Relaxed surfaces of SiGe3Al4Se4 (Pm)

Miller indices refer to the conventional cell with roughly a = 6.6 Å, b = 3.8 Å, c = 11.3 Å, beta = 90.0°. A slab's termination, or an adsorbate's site, needn't be the most stable one. Unless it was free, the lattice is the bulk crystal's, which may come from another functional.

A (001) slab (4 Al, 3 Ge, 4 Se and 1 Si atoms), relaxed in r2SCAN+rVV10 with the first 4 atoms held:
12
Lattice="3.8262 0 0 0 6.6265 0 0 0 21.9082" pbc="T T F"
Si 0 2.21 10.523
Ge 1.913 5.52 10.489
Ge 1.913 1.127 11.391
Ge 0 4.395 11.402
Se 1.913 1.113 6.975
Se 0 4.409 6.96
Al 1.913 5.521 8.04
Al 0 2.209 8.084
Al 1.913 1.109 13.846
Al 0 4.413 13.853
Se 0 2.206 14.948
Se 1.913 5.525 14.937
